Relaxed surfaces of SrBiPb2 (P4/mmm)

Miller indices refer to the conventional cell with roughly a = 4.9 Å, c = 5.1 Å. A slab's termination, or an adsorbate's site, needn't be the most stable one. Unless it was free, the lattice is the bulk crystal's, which may come from another functional.

A (111) slab (5 Bi, 10 Pb and 5 Sr atoms), relaxed in r2SCAN+rVV10:
20
Lattice="6.9085 0 0 3.4542 6.2668 0 0 0 26.9285" pbc="T T F"
Sr 6.908 0.029 7.719
Bi 3.454 0.361 7.709
Pb 1.835 3.09 7.722
Pb 5.074 3.09 7.722
Pb 1.731 1.327 10.568
Pb 5.177 1.327 10.568
Bi 3.454 4.435 10.577
Sr 6.908 4.456 10.583
Sr 3.454 2.459 13.464
Bi 6.908 2.459 13.464
Pb 5.181 5.592 13.464
Pb 8.636 5.592 13.464
Sr 6.908 0.462 16.345
Bi 3.454 0.483 16.352
Pb 5.177 3.59 16.361
Pb 8.64 3.59 16.361
Pb 1.835 1.828 19.207
Pb 5.074 1.828 19.207
Bi 3.454 4.557 19.219
Sr 6.908 4.888 19.21

A (001) slab (3 Bi, 6 Pb and 3 Sr atoms), relaxed in r2SCAN+rVV10 with the first 4 atoms held:
12
Lattice="4.885 0 0 0 4.885 0 0 0 28.4721" pbc="T T F"
Sr 0 0 12.929
Bi 2.443 2.443 12.929
Pb 2.443 0 15.543
Pb 0 2.443 15.543
Sr 0 0 7.71
Bi 2.443 2.443 7.805
Pb 2.443 0 10.325
Pb 0 2.443 10.325
Sr 0 0 18.041
Bi 2.443 2.443 18.279
Pb 2.443 0 20.761
Pb 0 2.443 20.761

A (101) slab (8 Bi, 16 Pb and 8 Sr atoms), relaxed in r2SCAN+rVV10 with the first 12 atoms held:
32
Lattice="7.1557 0 0 0 9.77 0 0 0 29.6784" pbc="T T F"
Sr 0.486 0 13.054
Pb 4.064 0 13.054
Sr 0.486 4.885 13.054
Pb 4.064 4.885 13.054
Pb 2.396 2.443 14.839
Bi 5.974 2.443 14.839
Pb 2.396 7.328 14.839
Bi 5.974 7.328 14.839
Pb 0.729 0 16.624
Sr 4.307 0 16.624
Pb 0.729 4.885 16.624
Sr 4.307 4.885 16.624
Bi 5.732 7.328 7.786
Pb 1.604 7.328 8.193
Pb 0.124 0.264 9.153
Pb 0.124 4.621 9.153
Sr 3.793 4.889 9.5
Sr 3.793 9.766 9.5
Pb 6.234 7.328 10.89
Bi 2.059 2.443 11.191
Pb 5.699 2.443 11.234
Bi 2.453 7.328 11.455
Bi 2.34 2.443 18.224
Pb 6.249 7.328 18.445
Bi 2.734 7.328 18.487
Pb 5.714 2.443 18.788
Sr 1 0.004 20.178
Sr 1 4.881 20.178
Pb 4.669 5.149 20.525
Pb 4.669 9.506 20.525
Pb 3.189 2.443 21.485
Bi 6.216 2.443 21.892

A (112) slab (14 Bi, 28 Pb and 14 Sr atoms), relaxed in r2SCAN+rVV10:
56
Lattice="6.9085 0 0 0 17.3283 0 0 0 29.9924" pbc="T T F"
Pb 1.663 0.267 7.846
Pb 5.246 0.267 7.846
Bi 3.454 2.92 8.701
Sr 0 3.331 8.691
Sr 0 11.839 8.943
Bi 3.454 12.136 8.95
Pb 1.757 14.895 9.676
Pb 5.151 14.895 9.676
Pb 1.744 6.176 9.759
Pb 5.164 6.176 9.759
Bi 0 0.434 10.638
Bi 0 8.882 10.719
Sr 3.454 9.128 10.763
Sr 3.454 0.408 11.035
Pb 1.753 3.418 11.772
Pb 5.155 3.418 11.772
Pb 1.808 12.127 11.883
Pb 5.101 12.127 11.883
Bi 3.454 6.241 12.77
Sr 0 6.308 12.95
Sr 0 15.02 12.905
Bi 3.454 15.048 13.092
Pb 1.694 9.284 13.89
Pb 5.214 9.284 13.89
Pb 1.733 0.593 14.046
Pb 5.175 0.593 14.046
Bi 0 3.557 14.996
Sr 3.454 3.557 14.996
Bi 0 12.221 14.996
Sr 3.454 12.221 14.996
Pb 1.733 6.52 15.947
Pb 5.175 6.52 15.947
Pb 1.694 15.158 16.103
Pb 5.214 15.158 16.103
Bi 3.454 9.395 16.9
Sr 0 0.806 17.043
Sr 0 9.422 17.087
Bi 3.454 0.873 17.223
Pb 1.808 12.315 18.109
Pb 5.101 12.315 18.109
Pb 1.753 3.696 18.22
Pb 5.155 3.696 18.22
Sr 3.454 6.706 18.957
Sr 3.454 15.315 19.23
Bi 0 15.56 19.274
Bi 0 6.68 19.355
Pb 1.744 0.938 20.234
Pb 5.164 0.938 20.234
Pb 1.757 9.547 20.317
Pb 5.151 9.547 20.317
Bi 3.454 12.306 21.042
Sr 0 12.603 21.049
Sr 0 3.783 21.302
Bi 3.454 4.193 21.291
Pb 1.663 6.847 22.146
Pb 5.246 6.847 22.146

A (212) slab (14 Bi, 28 Pb and 14 Sr atoms), relaxed in r2SCAN+rVV10:
56
Lattice="7.1557 0 0 0.4859 20.8034 0 0 0 27.1348" pbc="T T F"
Bi 6.27 19.318 7.775
Pb 2.168 19.377 8.061
Pb 0.113 1.317 8.288
Sr 3.795 1.324 8.584
Pb 4.101 11.518 8.565
Sr 0.44 11.651 8.665
Bi 2.187 4.271 9.212
Pb 2.52 14.314 9.278
Bi 5.691 14.347 9.364
Pb 3.957 7.268 9.635
Pb 5.384 4.329 9.71
Pb 0.768 17.128 9.97
Sr 4.342 17.409 10.078
Sr 0.429 7.045 10.222
Pb 6.663 20.281 10.772
Bi 5.761 9.833 10.91
Pb 2.361 9.932 10.931
Bi 2.908 20.353 11.18
Pb 0.856 12.951 11.84
Sr 0.681 2.47 11.904
Pb 4.255 2.17 11.986
Pb 2.922 5.371 12.102
Sr 4.451 12.731 12.092
Pb 6.148 15.774 12.603
Bi 2.588 15.74 12.654
Bi 6.183 5.346 12.831
Pb 0.729 8.263 13.567
Sr 4.307 8.263 13.567
Sr 0.972 18.665 13.567
Pb 4.55 18.665 13.567
Bi 2.43 11.181 14.304
Pb 2.466 0.753 14.532
Bi 6.026 0.787 14.481
Sr 4.163 3.796 15.043
Pb 5.691 11.156 15.033
Pb 4.358 14.357 15.149
Sr 0.777 14.057 15.231
Pb 0.602 3.576 15.294
Bi 6.192 16.977 15.955
Pb 6.252 6.595 16.204
Bi 2.852 6.694 16.225
Pb 2.436 17.049 16.363
Sr 1.029 9.482 16.913
Sr 4.758 19.921 17.057
Pb 1.176 20.203 17.165
Pb 3.23 12.198 17.425
Pb 4.657 9.259 17.5
Bi 2.922 2.179 17.77
Pb 6.093 2.212 17.857
Bi 6.427 12.256 17.923
Sr 1.018 4.875 18.47
Pb 4.513 5.008 18.57
Sr 4.819 15.203 18.551
Pb 1.344 15.21 18.847
Pb 6.931 17.953 19.074
Bi 2.83 18.012 19.36
